Relaxed structures: R-3m KDyS2(10-14) on P63/mmc MoSe2(0001)

3 cells of KDyS2(10-14) on 11 of MoSe2(0001), with [20-2-1] along [5-4-10]; the film is strained by +3.1% and −2.7% in the plane and +0.1% along its normal. The learned potential PET-MAD placed the film on the substrate, for up to three pairs of terminations. DFT then relaxed up to 6 Å on each side of the interface, with the rest of the substrate held and the rest of the film rigid, and the same atoms of each slab alone.

The interface (21 Dy, 21 K, 44 Mo, 42 S and 88 Se atoms), relaxed in r2SCAN+rVV10:
216
Lattice="-1.655 8.5995 0 -11.5849 -2.8665 0 0 0 57.6" pbc="T T F"
Se -9.925 -1.911 6.724
Se -11.58 0.955 6.724
Se -8.27 0.955 6.724
Se -4.96 0.955 6.724
Se -1.65 0.955 6.724
Se -9.925 3.822 6.724
Se -6.615 3.822 6.724
Se -3.305 3.822 6.724
Se -8.27 6.688 6.724
Se -4.96 6.688 6.724
Se -1.65 6.688 6.724
Mo -11.582 -0.956 8.379
Mo -8.272 -0.956 8.379
Mo -4.962 -0.956 8.379
Mo -9.927 1.91 8.379
Mo -6.617 1.91 8.379
Mo -3.307 1.91 8.379
Mo -11.582 4.777 8.379
Mo -8.272 4.777 8.379
Mo -4.962 4.777 8.379
Mo -1.652 4.777 8.379
Mo -3.307 7.643 8.379
Se -9.928 -1.912 10.028
Se -11.582 0.954 10.028
Se -8.273 0.954 10.028
Se -4.963 0.954 10.028
Se -1.653 0.954 10.028
Se -9.928 3.821 10.028
Se -6.617 3.821 10.028
Se -3.308 3.821 10.028
Se -8.273 6.687 10.028
Se -4.963 6.687 10.028
Se -1.653 6.687 10.028
Se -11.585 -0.955 13.313
Se -8.275 -0.956 13.313
Se -4.965 -0.955 13.313
Se -9.93 1.911 13.313
Se -6.62 1.911 13.313
Se -3.31 1.911 13.313
Se -11.585 4.777 13.313
Se -8.275 4.778 13.313
Se -4.965 4.777 13.313
Se -1.655 4.777 13.313
Se -3.31 7.644 13.313
Mo -9.93 -1.911 14.972
Mo -11.585 0.956 14.972
Mo -8.275 0.956 14.972
Mo -4.965 0.956 14.972
Mo -1.655 0.956 14.972
Mo -9.93 3.822 14.972
Mo -6.62 3.822 14.972
Mo -3.31 3.822 14.972
Mo -8.275 6.689 14.972
Mo -4.965 6.689 14.972
Mo -1.655 6.689 14.972
Se -11.585 -0.955 16.631
Se -8.275 -0.956 16.631
Se -4.965 -0.955 16.631
Se -9.93 1.911 16.631
Se -6.62 1.911 16.631
Se -3.31 1.911 16.631
Se -11.585 4.777 16.631
Se -8.275 4.778 16.631
Se -4.965 4.777 16.631
Se -1.655 4.777 16.631
Se -3.31 7.644 16.631
Se -9.93 -1.911 19.876
Se -11.585 0.956 19.876
Se -8.275 0.956 19.876
Se -4.965 0.956 19.876
Se -1.655 0.956 19.876
Se -9.93 3.822 19.876
Se -6.62 3.822 19.876
Se -3.31 3.822 19.876
Se -8.275 6.689 19.876
Se -4.965 6.689 19.876
Se -1.655 6.689 19.876
Mo -11.585 -0.955 21.535
Mo -8.275 -0.956 21.535
Mo -4.965 -0.955 21.535
Mo -9.93 1.911 21.535
Mo -6.62 1.911 21.535
Mo -3.31 1.911 21.535
Mo -11.585 4.777 21.535
Mo -8.275 4.778 21.535
Mo -4.965 4.777 21.535
Mo -1.655 4.777 21.535
Mo -3.31 7.644 21.535
Se -9.93 -1.911 23.194
Se -11.585 0.956 23.194
Se -8.275 0.956 23.194
Se -4.965 0.956 23.194
Se -1.655 0.956 23.194
Se -9.93 3.822 23.194
Se -6.62 3.822 23.194
Se -3.31 3.822 23.194
Se -8.275 6.689 23.194
Se -4.965 6.689 23.194
Se -1.655 6.689 23.194
Se -8.286 -0.954 26.443
Se -4.97 -0.952 26.426
Se -6.636 1.906 26.433
Se -3.313 1.913 26.438
Se -8.294 4.773 26.432
Se -4.968 4.778 26.432
Se -3.312 7.654 26.447
Se -11.588 -0.948 26.459
Se -9.943 1.91 26.46
Se -11.602 4.78 26.456
Se -1.654 4.782 26.461
Mo -9.932 -1.91 28.109
Mo -11.589 0.954 28.124
Mo -8.28 0.954 28.107
Mo -4.975 0.957 28.088
Mo -1.666 0.964 28.108
Mo -9.944 3.828 28.107
Mo -6.633 3.822 28.079
Mo -3.321 3.819 28.095
Mo -8.274 6.685 28.081
Mo -4.975 6.694 28.085
Mo -1.673 6.697 28.116
Se -4.969 -0.951 29.742
Se -6.621 1.919 29.743
Se -8.276 4.78 29.747
Se -4.983 4.781 29.735
Se -11.587 -0.965 29.772
Se -8.254 -0.965 29.755
Se -9.926 1.921 29.77
Se -3.333 1.909 29.756
Se -11.603 4.782 29.773
Se -1.677 4.778 29.766
Se -3.343 7.657 29.763
S -5.486 0.876 32.935
S -1.637 1.821 32.94
K -11.68 1.983 32.891
K -7.83 2.938 32.88
K -3.946 3.887 32.89
S -9.373 -0.069 32.954
S -10.172 4.942 33.243
S -6.326 5.886 33.231
Dy -10.881 -2.285 33.26
Dy -7.026 -1.317 33.257
Dy -3.152 -0.385 33.252
S -2.444 6.834 33.252
S -10.869 -2.397 35.895
S -7.006 -1.438 35.892
S -3.146 -0.49 35.888
K -9.337 0.58 36.001
K -5.475 1.533 35.99
K -1.614 2.488 35.992
Dy -10.167 4.809 35.982
Dy -6.307 5.761 35.977
Dy -2.444 6.717 35.984
S -7.824 3.471 36.149
S -11.683 2.516 36.152
S -3.963 4.426 36.15
S -10.173 4.83 38.745
S -6.312 5.785 38.745
S -2.45 6.741 38.745
K -10.869 -1.793 38.923
K -7.007 -0.837 38.923
K -3.146 0.118 38.923
Dy -11.697 2.507 38.923
Dy -7.835 3.462 38.923
Dy -3.974 4.418 38.923
S -9.358 1.14 39.101
S -5.497 2.095 39.101
S -1.635 3.051 39.101
S -11.745 2.487 41.682
S -7.883 3.442 41.682
S -4.022 4.398 41.682
Dy -9.407 1.119 41.86
Dy -5.545 2.075 41.86
Dy -1.684 3.03 41.86
K -10.234 5.419 41.86
K -6.373 6.375 41.86
K -2.511 7.33 41.86
S -10.93 -1.204 42.038
S -7.069 -0.248 42.038
S -3.207 0.707 42.038
S -9.455 1.099 44.618
S -5.594 2.054 44.618
S -1.732 3.01 44.618
Dy -10.979 -1.224 44.797
Dy -7.117 -0.268 44.797
Dy -3.256 0.687 44.797
K -11.806 3.076 44.796
K -7.944 4.032 44.796
K -4.083 4.987 44.796
S -10.295 6.008 44.975
S -6.434 6.964 44.975
S -2.572 7.919 44.975
S -10.986 -1.241 47.579
S -7.124 -0.285 47.579
S -3.263 0.67 47.579
K -9.462 1.653 47.75
K -5.601 2.608 47.75
K -1.739 3.564 47.75
S -11.804 3.655 47.816
S -7.942 4.61 47.816
S -4.081 5.566 47.816
Dy -10.3 6.016 47.751
Dy -6.439 6.972 47.751
Dy -2.577 7.927 47.751
Dy -11.794 3.524 50.459
Dy -7.932 4.48 50.459
Dy -4.071 5.435 50.459
S -10.283 5.885 50.497
S -6.421 6.841 50.497
S -2.56 7.796 50.497
K -10.978 -0.687 50.823
K -7.116 0.269 50.823
K -3.255 1.225 50.823
S -9.463 2.294 50.838
S -5.602 3.25 50.838
S -1.74 4.205 50.838

The strained slab of R-3m KDyS2(10-14) alone (21 Dy, 21 K and 42 S atoms), relaxed in r2SCAN+rVV10:
84
Lattice="-1.655 8.5995 0 -11.5849 -2.8665 0 0 0 32" pbc="T T F"
S -9.36 -0.073 7.041
S -5.498 0.883 7.041
S -1.636 1.838 7.039
K -11.701 1.969 7.027
K -7.842 2.922 7.03
K -3.979 3.881 7.021
Dy -10.89 -2.258 7.429
Dy -7.028 -1.302 7.43
Dy -3.167 -0.346 7.429
S -10.191 4.948 7.375
S -6.33 5.904 7.375
S -2.468 6.859 7.375
S -10.88 -2.388 10.053
S -7.018 -1.432 10.053
S -3.157 -0.476 10.053
K -9.352 0.584 10.128
K -5.491 1.541 10.13
K -1.63 2.497 10.125
Dy -10.179 4.811 10.123
Dy -6.317 5.767 10.123
Dy -2.455 6.722 10.123
S -11.697 2.522 10.29
S -7.836 3.477 10.29
S -3.974 4.433 10.29
S -10.185 4.828 12.89
S -6.323 5.784 12.89
S -2.462 6.739 12.89
K -10.881 -1.794 13.068
K -7.019 -0.839 13.068
K -3.157 0.117 13.068
Dy -11.709 2.505 13.069
Dy -7.847 3.461 13.069
Dy -3.985 4.416 13.069
S -9.37 1.138 13.247
S -5.508 2.094 13.247
S -1.647 3.049 13.247
S -11.757 2.485 15.827
S -7.895 3.441 15.827
S -4.033 4.396 15.827
Dy -9.419 1.118 16.006
Dy -5.557 2.073 16.006
Dy -1.696 3.029 16.006
K -10.246 5.418 16.005
K -6.384 6.373 16.005
K -2.522 7.329 16.005
S -10.942 -1.205 16.183
S -7.08 -0.249 16.183
S -3.219 0.706 16.183
S -9.467 1.098 18.764
S -5.605 2.053 18.764
S -1.744 3.009 18.764
Dy -10.991 -1.225 18.942
Dy -7.129 -0.27 18.942
Dy -3.267 0.686 18.942
K -11.818 3.075 18.942
K -7.956 4.03 18.942
K -4.094 4.986 18.942
S -10.307 6.007 19.12
S -6.445 6.962 19.12
S -2.584 7.918 19.12
S -10.997 -1.242 21.724
S -7.136 -0.287 21.724
S -3.274 0.669 21.724
K -9.474 1.651 21.896
K -5.612 2.607 21.896
K -1.751 3.562 21.896
Dy -10.312 6.015 21.896
Dy -6.45 6.97 21.896
Dy -2.589 7.926 21.896
S -11.816 3.653 21.961
S -7.954 4.609 21.961
S -4.092 5.564 21.961
Dy -11.806 3.523 24.605
Dy -7.944 4.479 24.605
Dy -4.082 5.434 24.605
S -10.294 5.884 24.643
S -6.433 6.839 24.643
S -2.571 7.795 24.643
K -10.99 -0.688 24.969
K -7.128 0.268 24.969
K -3.266 1.223 24.969
S -9.475 2.293 24.983
S -5.613 3.248 24.983
S -1.752 4.204 24.983
